Relaxed point defects in Zn6VP3O16 (P1)

Each is one defect in a periodic cell, named by the atoms that it adds and removes. Nearby atoms may have rearranged, and its site needn't be the most stable one. Unless it was free, the lattice is the bulk crystal's, which may come from another functional.

Os in place of one V atom (O48OsP9V2Zn18, charge -3), loosely relaxed in r2SCAN:
78
Lattice="-5.3471 -8.2924 0.0195 2.5834 -6.0055 7.6155 -8.0379 2.3235 7.6209" pbc="T T T"
O -4.398 -8.919 1.657
Zn -4.624 -4.346 2.072
O -3.583 -6.189 2.437
O -2.792 -3.743 2.42
O -6.129 -5.409 2.704
O -1.254 -1.092 2.695
Os -1.654 -5.467 2.888
P -5.114 -9.338 2.981
O -8.451 -6.854 3.319
O 0.699 -2.508 3.289
O -4.996 -2.672 3.386
O -4.673 -8.452 4.121
Zn -4.112 -6.563 4.351
O -8.043 -4.276 4.391
Zn -3.3 -3.248 4.402
O -2.716 -5.112 4.549
Zn -9.746 -7.2 4.782
Zn -3.589 -11.244 4.927
O -2.725 -1.587 5.274
O -2.376 -9.964 5.573
O -5.445 -5.875 5.573
O 0.223 -5.664 5.67
O -8.358 -7.583 6.237
O -4.84 -3.511 6.284
O -4.816 -11.638 6.493
P -7.792 -9.021 6.497
O -2.715 -7.663 6.463
O -10.173 -3.34 6.465
P -7.661 -0.526 6.543
P -10.748 -4.776 6.581
P -5.425 -4.877 6.699
P -2.173 -9.072 6.78
P -0.015 -4.765 6.84
O -6.167 -0.401 6.837
O -6.343 -8.893 6.92
O -0.733 -9.029 7.246
O -6.814 -4.69 7.308
O -1.451 -4.646 7.311
Zn -5.143 -1.929 7.381
Zn -8.082 -6.099 7.528
Zn -4.927 -9.992 7.65
Zn -2.671 -6.121 7.598
Zn -8.034 2.265 7.641
O -8.612 -9.567 7.728
O -9.933 -5.523 7.692
O -8.372 -1.034 7.829
O -4.515 -5.429 7.874
O -3.044 -9.654 7.982
O 0.811 -5.306 8.069
Zn -10.159 -1.992 8.172
O -5.918 -2.34 9.148
O -5.894 -10.511 9.255
O -7.334 -6.689 9.307
Zn -7.723 -9.973 9.424
O -1.918 -6.78 9.372
Zn -5.466 -6.068 9.515
Zn -10.687 -5.486 9.55
Zn -7.771 -1.701 9.635
Zn -0.123 -6.05 9.706
O -4.261 -7.486 9.891
O -3.405 -3.149 10.021
O -9.641 -7.05 10.156
P -2.884 -7.309 10.521
V -5.027 -3.072 10.481
P -8.192 -7.133 10.559
O -8.057 -3.842 10.596
V -5.163 -11.266 10.68
O -7.769 -8.618 10.837
O -5.522 -4.701 10.865
O -2.867 -6.293 11.641
O -7.799 -6.395 11.81
O -5.322 -2.134 11.842
Zn -6.97 -4.715 12.256
Zn -6.594 -8.793 12.486
O -7.967 -11.539 12.899
O -5.367 -7.435 12.987
O -5.649 -5.111 13.86
O -9.605 -10.668 14.65

Os in place of one V atom (O48OsP9V2Zn18, charge -1), loosely relaxed in r2SCAN:
78
Lattice="-5.3471 -8.2924 0.0195 2.5834 -6.0055 7.6155 -8.0379 2.3235 7.6209" pbc="T T T"
O -4.501 -8.85 1.692
O -2.894 -4.295 1.681
Zn -4.746 -4.072 2.079
O -1.384 -1.332 2.437
O -5.897 -5.545 2.51
Os -2.024 -5.562 2.842
P -5.316 -9.366 2.943
O -8.238 -6.932 3.35
O -4.799 -2.527 3.299
O 0.651 -2.48 3.257
O -2.592 -7.223 3.569
O -5.171 -8.441 4.108
O -3.417 -4.967 4.113
O -7.712 -4.344 4.31
Zn -9.569 -7.176 4.797
Zn -4.126 -6.862 4.779
Zn -3.585 -3.217 4.79
Zn -3.578 -11.205 4.867
O -2.666 -1.62 5.335
O -2.646 -9.675 5.461
O 0.191 -5.652 5.461
O -5.514 -5.868 5.724
O -8.32 -7.627 6.321
O -4.947 -3.444 6.303
O -4.795 -11.665 6.39
O -10.076 -3.347 6.412
O -3.049 -7.449 6.508
P -7.712 -9.05 6.56
P -10.67 -4.777 6.649
P -7.665 -0.548 6.574
P -2.373 -8.833 6.682
P -0.055 -4.781 6.663
P -5.538 -4.808 6.784
O -6.262 -8.899 6.945
O -6.2 -0.411 6.946
O -0.894 -8.643 6.982
O -1.514 -4.617 7.054
O -6.938 -4.581 7.338
Zn -5.027 -1.844 7.451
Zn -10.331 -1.735 7.523
Zn -2.765 -14.267 7.628
Zn -4.912 -10.085 7.603
Zn -8.058 -6.125 7.573
Zn -2.795 -5.912 7.68
O -8.492 -9.644 7.797
O -9.896 -5.466 7.829
O -8.424 -1.159 7.807
O -3.064 -9.526 7.926
O 0.721 -5.36 7.906
O -4.62 -5.247 7.996
O -5.769 -10.69 9.242
O -5.74 -2.285 9.201
O -7.265 -6.734 9.297
O -1.981 -6.571 9.364
Zn -7.602 -10.142 9.485
Zn -7.518 -1.548 9.505
Zn -0.114 -6.051 9.601
Zn -10.655 -5.985 9.621
Zn -5.477 -6.01 9.633
O -9.505 -7.511 10.015
O -4.238 -7.404 10.013
O -3.322 -3.272 10.153
O -8.306 -3.161 10.236
P -8.091 -7.308 10.511
V -4.916 -11.386 10.622
P -2.839 -7.171 10.551
V -4.946 -3.051 10.573
O -7.472 -8.706 10.841
O -5.694 -4.598 10.934
O -7.918 -6.428 11.72
O -2.781 -6.247 11.739
O -10.52 -10.323 11.904
Zn -7 -4.897 12.396
Zn -6.319 -8.968 12.457
O -7.83 -11.572 13.002
O -5.378 -7.388 12.97
O -5.689 -5.138 13.95
O -9.533 -10.626 14.684

Os in place of one V atom (O48OsP9V2Zn18, charge +3), loosely relaxed in r2SCAN:
78
Lattice="-5.3471 -8.2924 0.0195 2.5834 -6.0055 7.6155 -8.0379 2.3235 7.6209" pbc="T T T"
O -4.604 -8.856 1.683
O -3.052 -4.789 1.662
O -1.474 -1.415 2.404
O -5.87 -5.637 2.542
P -5.412 -9.449 2.914
Os -2.162 -5.393 3.025
O -4.693 -2.649 3.121
O 0.611 -2.545 3.189
O -8.238 -6.988 3.333
O -2.632 -6.991 3.342
O -5.252 -8.556 4.094
O -5.082 -0.502 4.233
O -7.724 -4.42 4.298
O -2.547 -4.368 4.333
Zn -3.577 -11.238 4.813
Zn -9.579 -7.136 4.768
Zn -3.825 -2.695 4.859
O -0.014 -5.725 5.32
O -2.645 -9.68 5.364
O -2.5 -1.465 5.383
O -10.485 -5.653 5.542
Zn -4.976 -7.496 5.608
O -5.191 -5.605 5.555
O -4.915 -11.72 6.229
O -8.266 -7.463 6.353
O -10.038 -3.351 6.392
O -4.837 -3.295 6.4
O -3.161 -7.519 6.492
P -0.172 -4.832 6.542
P -7.647 -8.862 6.599
P -2.474 -8.907 6.639
P -7.661 -0.52 6.647
P -10.69 -4.739 6.714
P -5.441 -4.698 6.749
O -6.135 -8.662 6.907
O -1.613 -4.644 6.974
O -1.04 -8.708 7.128
O -6.887 -4.525 7.166
O -6.245 -0.388 7.216
Zn -5.109 -10.253 7.503
Zn -2.813 -14.158 7.593
Zn -8.053 -5.961 7.635
Zn -4.89 -1.735 7.61
Zn -2.828 -5.944 7.655
O -3.247 -9.659 7.787
O 0.639 -5.4 7.767
O -8.528 -1.155 7.825
O -8.342 -9.481 7.857
O -9.896 -5.314 7.974
O -4.647 -5.27 7.982
O -5.765 -10.721 9.235
O -2.002 -6.555 9.348
Zn -10.756 -6.454 9.313
O -5.702 -2.362 9.252
Zn -7.364 -1.474 9.341
O -7.314 -6.616 9.362
Zn -2.53 -10.058 9.505
Zn -0.12 -6.043 9.516
Zn -7.559 -10.089 9.607
Zn -5.45 -6.048 9.645
O -9.504 -7.567 10.113
O -4.201 -7.421 10.124
O -3.256 -3.25 10.245
O -8.545 -3.013 10.216
P -2.764 -7.22 10.536
V -4.921 -11.45 10.609
P -8.084 -7.254 10.581
V -4.89 -3.097 10.654
O -7.382 -8.609 10.891
O -5.642 -4.647 10.973
O -8.001 -6.358 11.792
O -10.527 -10.392 11.984
Zn -6.93 -4.902 12.437
Zn -6.186 -8.947 12.464
O -5.26 -7.373 13.035
O -5.669 -5.116 13.995
O -9.534 -10.522 14.785
Zn -7.754 -7.687 14.906

Os in place of one V atom (O48OsP9V2Zn18, charge -2, atomic moments summing to 0.9 μB), loosely relaxed in r2SCAN:
78
Lattice="-5.3471 -8.2924 0.0195 2.5834 -6.0055 7.6155 -8.0379 2.3235 7.6209" pbc="T T T"
Zn -0.003 -0.011 0.022
O -4.499 -8.974 1.673
O -2.79 -4.315 1.739
Zn -4.634 -4.369 1.991
O -6.049 -5.464 2.575
O -1.377 -1.304 2.573
O -3.421 -6.526 2.765
Os -1.665 -5.52 2.923
P -5.261 -9.426 2.973
O -8.382 -6.874 3.344
O -4.726 -2.709 3.262
O 0.649 -2.557 3.278
O -4.982 -8.513 4.133
O -5.263 -0.405 4.085
O -7.88 -4.308 4.366
O -2.731 -4.915 4.475
Zn -4.038 -6.757 4.589
Zn -9.687 -7.199 4.81
Zn -3.456 -3.207 4.778
Zn -3.629 -11.254 4.9
O -2.534 -9.797 5.435
O -2.674 -1.532 5.359
O -5.39 -5.79 5.588
O 0.23 -5.65 5.692
O -8.364 -7.535 6.321
O -2.976 -7.497 6.326
O -4.815 -3.451 6.363
O -4.811 -11.609 6.496
P -7.641 -0.522 6.527
P -7.778 -8.96 6.587
P -2.33 -8.888 6.623
P -10.718 -4.735 6.617
P -5.43 -4.835 6.745
P -0.016 -4.733 6.845
O -6.164 -0.385 6.871
O -6.339 -8.805 7.031
O -0.873 -8.668 6.981
O -6.832 -4.621 7.291
O -1.46 -4.602 7.296
Zn -5.133 -1.871 7.513
Zn -4.944 -9.975 7.648
Zn -8.062 -6.052 7.598
Zn -2.7 -6.037 7.606
Zn -10.278 -1.702 7.59
O -8.602 -9.536 7.802
O -9.887 -5.37 7.785
O -8.39 -1.128 7.757
O -3.067 -9.505 7.878
O -4.552 -5.399 7.935
O 0.808 -5.257 8.081
O -5.942 -2.363 9.215
O -5.855 -10.57 9.264
O -7.265 -6.662 9.338
O -1.915 -6.73 9.324
Zn -7.684 -10.035 9.455
Zn -5.385 -6.118 9.619
Zn -10.747 -5.753 9.58
Zn -7.833 -1.729 9.625
Zn -0.105 -6.042 9.693
O -4.174 -7.55 9.99
O -9.567 -7.206 10.08
O -3.407 -3.167 10.066
P -2.757 -7.344 10.516
V -5.027 -3.086 10.541
P -8.131 -7.179 10.553
V -5.065 -11.311 10.654
O -8.063 -3.84 10.724
O -7.634 -8.638 10.829
O -5.506 -4.72 10.936
O -7.846 -6.417 11.816
O -5.293 -2.133 11.899
Zn -6.986 -4.755 12.307
Zn -6.435 -8.848 12.426
O -5.329 -7.382 12.927
O -7.916 -11.561 12.981
O -5.66 -5.112 13.903
O -7.584 -9.3 13.977
O -9.571 -10.622 14.698

Os in place of one V atom (O48OsP9V2Zn18, atomic moments summing to 1 μB), loosely relaxed in r2SCAN:
78
Lattice="-5.3471 -8.2924 0.0195 2.5834 -6.0055 7.6155 -8.0379 2.3235 7.6209" pbc="T T T"
O -4.531 -8.901 1.691
O -2.925 -4.268 1.702
Zn -4.848 -3.984 1.947
O -1.423 -1.362 2.449
O -5.843 -5.515 2.523
P -5.35 -9.421 2.94
Os -2.154 -5.481 2.88
O -4.757 -2.536 3.256
O 0.613 -2.536 3.255
O -8.201 -6.93 3.359
O -2.592 -7.188 3.483
O -5.174 -8.494 4.103
O -5.307 -0.261 4.139
O -3.323 -4.922 4.24
O -7.696 -4.347 4.31
Zn -9.55 -7.153 4.804
Zn -4.173 -6.964 4.8
Zn -3.657 -3.132 4.832
Zn -3.568 -11.221 4.856
O -2.646 -9.656 5.396
O 0.153 -5.659 5.409
O -2.662 -1.589 5.359
O -10.388 -5.57 5.479
O -5.479 -5.83 5.665
O -4.956 -3.43 6.333
O -4.797 -11.683 6.364
O -8.346 -7.608 6.365
O -3.025 -7.428 6.437
O -10.056 -3.331 6.464
P -7.719 -9.022 6.589
P -2.385 -8.828 6.626
P -0.069 -4.797 6.63
P -7.65 -0.537 6.585
P -10.661 -4.755 6.719
P -5.539 -4.815 6.77
O -6.264 -8.853 6.959
O -0.919 -8.658 6.99
O -1.522 -4.618 7.031
O -6.192 -0.409 6.981
O -6.944 -4.606 7.309
Zn -5.012 -1.833 7.494
Zn -10.301 -1.686 7.501
Zn -2.761 -14.251 7.619
Zn -4.975 -10.116 7.565
Zn -8.083 -6.117 7.619
Zn -2.797 -5.909 7.668
O -8.476 -9.64 7.828
O -3.123 -9.508 7.848
O -8.428 -1.131 7.823
O -9.901 -5.407 7.934
O 0.71 -5.389 7.866
O -4.632 -5.284 7.977
O -5.731 -2.312 9.231
O -5.749 -10.698 9.251
O -7.285 -6.733 9.337
O -1.978 -6.56 9.351
Zn -7.585 -10.143 9.519
Zn -7.498 -1.589 9.487
Zn -10.693 -6.131 9.624
Zn -5.476 -6.037 9.627
Zn -0.109 -6.034 9.589
O -4.218 -7.408 10.036
O -8.483 -3.187 10.043
O -9.507 -7.567 10.072
O -3.302 -3.281 10.19
P -2.813 -7.162 10.549
V -4.881 -11.383 10.626
P -8.089 -7.323 10.555
V -4.93 -3.075 10.604
O -7.447 -8.709 10.88
O -5.698 -4.618 10.929
O -7.945 -6.429 11.759
O -10.517 -10.358 11.941
Zn -6.98 -4.911 12.407
Zn -6.296 -8.984 12.495
O -5.363 -7.39 12.99
O -5.665 -5.128 13.946
O -9.528 -10.59 14.739

Os in place of one V atom (O48OsP9V2Zn18, charge +2, atomic moments summing to 0.9 μB), loosely relaxed in r2SCAN:
78
Lattice="-5.3471 -8.2924 0.0195 2.5834 -6.0055 7.6155 -8.0379 2.3235 7.6209" pbc="T T T"
O -4.593 -8.88 1.69
O -3.009 -4.717 1.654
Zn -4.958 -4.109 1.882
O -1.473 -1.432 2.384
O -5.869 -5.615 2.563
P -5.414 -9.472 2.906
Os -2.187 -5.424 3.095
O -2.693 -7.066 3.236
O -4.71 -2.662 3.152
O 0.601 -2.564 3.194
O -8.241 -6.969 3.326
O -5.283 -8.577 4.092
O -5.094 -0.479 4.21
O -7.733 -4.416 4.314
O -2.512 -4.313 4.375
Zn -3.601 -11.25 4.809
Zn -9.576 -7.139 4.77
Zn -3.762 -2.755 4.853
O -2.673 -9.689 5.367
O -0.001 -5.728 5.377
O -2.498 -1.452 5.372
O -10.475 -5.635 5.507
Zn -4.931 -7.508 5.584
O -5.17 -5.618 5.573
O -4.898 -11.714 6.263
O -8.238 -7.456 6.338
O -10.056 -3.344 6.388
O -4.817 -3.298 6.405
O -3.133 -7.533 6.499
P -7.628 -8.858 6.588
P -2.441 -8.924 6.64
P -0.148 -4.828 6.59
P -7.647 -0.526 6.601
P -10.683 -4.744 6.701
P -5.417 -4.7 6.758
O -6.116 -8.67 6.902
O -0.995 -8.736 7.074
O -1.576 -4.638 7.055
O -6.211 -0.375 7.086
O -6.863 -4.535 7.177
Zn -10.309 -1.725 7.441
Zn -5.056 -10.23 7.53
Zn -2.785 -14.205 7.593
Zn -8.049 -5.961 7.633
Zn -4.904 -1.701 7.586
Zn -2.806 -5.961 7.656
O -3.193 -9.661 7.813
O -8.337 -9.471 7.842
O 0.685 -5.385 7.805
O -8.468 -1.163 7.802
O -9.886 -5.332 7.942
O -4.62 -5.269 7.991
O -5.761 -10.695 9.242
O -5.701 -2.326 9.236
O -7.285 -6.634 9.34
O -1.978 -6.595 9.341
Zn -10.746 -6.292 9.44
Zn -7.442 -1.572 9.392
Zn -0.109 -6.039 9.533
Zn -7.562 -10.078 9.592
Zn -5.435 -6.042 9.655
O -9.496 -7.546 10.066
O -4.194 -7.421 10.107
O -3.261 -3.241 10.217
O -8.542 -3.034 10.21
P -2.758 -7.238 10.535
V -4.915 -11.428 10.613
P -8.085 -7.248 10.555
V -4.895 -3.075 10.627
O -7.398 -8.607 10.886
O -5.648 -4.622 10.957
O -8.006 -6.338 11.752
O -10.513 -10.373 11.964
Zn -6.943 -4.892 12.421
Zn -6.22 -8.955 12.473
O -5.289 -7.368 12.987
O -5.675 -5.123 13.968
O -9.53 -10.551 14.773

Os in place of one V atom (O96OsP18V5Zn36, charge +1, atomic moments summing to 1.9 μB), loosely relaxed in r2SCAN:
156
Lattice="-8.0622 -5.9811 7.6321 -2.632 -10.6037 -7.5932 10.6214 -8.329 -0.0054" pbc="T T T"
Zn 7.946 -18.897 -7.594
O 2.27 -14.174 -7.386
O 4.975 -15.31 -5.98
O -1.885 -11.235 -5.881
Zn 3.155 -14.701 -5.697
Zn -0.028 -10.758 -5.661
Zn 5.286 -18.99 -5.613
O -4.119 -12.076 -5.181
O 1.221 -12.093 -5.171
O 2.127 -16.181 -5.055
O 7.454 -16.212 -5.037
P -2.704 -11.863 -4.688
P 2.64 -11.854 -4.684
V 0.498 -16.024 -4.624
V 5.819 -16.033 -4.612
O -2.049 -13.243 -4.383
O 3.282 -13.24 -4.366
O -0.224 -17.585 -4.275
O 5.087 -17.589 -4.273
O -0.22 -9.316 -4.231
O -2.586 -10.994 -3.463
O 2.739 -10.951 -3.482
O 2.727 -19.286 -3.445
O -5.089 -14.989 -3.266
O 0.242 -15.007 -3.318
O 5.565 -15.017 -3.306
O 0.3 -6.553 -3.181
Zn -1.529 -17.821 -2.796
Zn 3.752 -17.808 -2.819
Zn -0.896 -13.597 -2.775
Zn 4.429 -13.593 -2.76
Zn 3.818 -9.523 -2.803
Zn -6.232 -13.567 -2.748
Zn -1.652 -9.576 -2.674
Zn -0.997 -5.144 -2.745
O 0.059 -20.351 -2.203
O -5.258 -12.005 -2.246
O 0.041 -12.019 -2.238
O 5.381 -12.024 -2.238
O 2.748 -8.009 -2.205
O -2.448 -16.286 -2.117
O 2.867 -16.264 -2.131
O -2.356 -7.893 -2.14
O -2.116 -13.988 -1.253
O -5.587 -9.761 -1.251
O 3.2 -5.721 -1.288
O -5.651 -18.092 -1.191
O -0.293 -18.118 -1.204
O -7.422 -13.958 -1.184
O 3.206 -13.977 -1.234
O -0.303 -9.798 -1.215
O 5.025 -9.798 -1.232
O -2.111 -5.626 -1.199
P 0.312 -19.531 -0.967
P -4.977 -11.17 -1.028
P 0.333 -11.211 -0.999
P 5.652 -11.207 -1
P 2.593 -7.127 -0.972
P 0.37 -2.877 -0.996
P -8.014 -15.371 -0.862
P -2.694 -15.405 -0.92
P 2.622 -15.395 -0.924
P -2.669 -7.059 -0.914
O -3.571 -19.336 -0.571
O -3.517 -11.03 -0.625
O 1.788 -11.042 -0.618
O 7.107 -11.034 -0.61
O 1.827 -2.732 -0.602
O 1.763 -19.385 -0.535
O -4.137 -15.248 -0.483
O 1.178 -15.245 -0.493
O 6.509 -6.955 -0.512
O -4.123 -6.945 -0.521
O 1.163 -6.946 -0.509
O -9.454 -15.209 -0.42
Zn -2.289 -12.414 -0.099
Zn 3.012 -12.405 -0.054
Zn 3.036 -4.134 -0.101
Zn -2.35 -20.707 -0.043
Zn -5.382 -16.595 0.038
Zn -0.06 -16.602 0.023
Zn 5.251 -16.61 0.025
Zn -7.602 -12.388 -0.031
Zn 5.276 -8.306 0.027
Zn -2.286 -4.04 -0.011
Zn -0.058 -8.3 0.052
O -0.468 -20.173 0.246
O -0.428 -11.856 0.222
O -5.744 -11.797 0.209
O 4.888 -11.849 0.221
O 3.409 -7.717 0.237
O -0.402 -3.521 0.22
O -1.893 -15.954 0.324
O 3.421 -15.965 0.313
O 8.748 -7.668 0.304
O -1.89 -7.638 0.325
O -7.211 -15.92 0.387
O -3.019 -12.988 1.603
O 2.262 -12.992 1.633
O -3.052 -4.672 1.643
O 2.284 -4.718 1.589
O 0.734 -17.253 1.725
O -4.602 -17.238 1.744
O -8.342 -12.994 1.718
O 0.748 -8.956 1.728
O 6.06 -8.956 1.725
O -4.576 -8.933 1.732
Zn -4.761 -12.247 1.823
Zn 0.392 -20.729 1.912
Zn 0.442 -12.401 1.913
Zn 5.75 -12.4 1.912
Zn 0.473 -4.114 1.889
Zn -2.738 -16.662 1.997
Zn 2.589 -16.661 1.998
Zn 2.606 -8.374 1.974
Zn -2.718 -8.347 2.015
O -1.515 -18.064 2.434
O -1.499 -9.757 2.438
O 3.82 -9.774 2.428
O -6.821 -9.749 2.442
O -5.787 -13.786 2.515
O -0.582 -13.865 2.6
O 4.728 -13.867 2.587
O -0.58 -5.551 2.57
P -0.095 -17.852 2.916
P -0.079 -9.55 2.934
P 5.234 -9.556 2.928
P -5.405 -9.519 2.937
V -2.215 -13.71 3.004
V 3.098 -13.712 3.012
V -2.205 -5.392 3.013
O 0.536 -19.259 3.218
Os -7.431 -13.702 3.182
O -4.767 -10.918 3.249
O 0.55 -10.947 3.243
O 5.871 -10.948 3.243
O -2.952 -15.266 3.34
O 2.374 -15.276 3.344
O -2.933 -6.953 3.353
O 0.057 -17.006 4.154
O 0.058 -8.679 4.153
O -5.276 -8.65 4.156
O -2.506 -12.705 4.312
O 2.839 -12.714 4.332
Zn 1.057 -15.505 4.809
Zn 1.7 -11.283 4.848
Zn -4.248 -7.182 4.818
Zn -3.611 -11.264 4.857
O -7.952 -9.677 5.395
O -2.659 -9.71 5.385
O 0.137 -13.973 5.494
O -5.143 -5.647 5.536
O 0.476 -11.675 6.375
O -8.315 -7.452 6.402
P -2.392 -8.896 6.626
P -0.109 -13.091 6.691
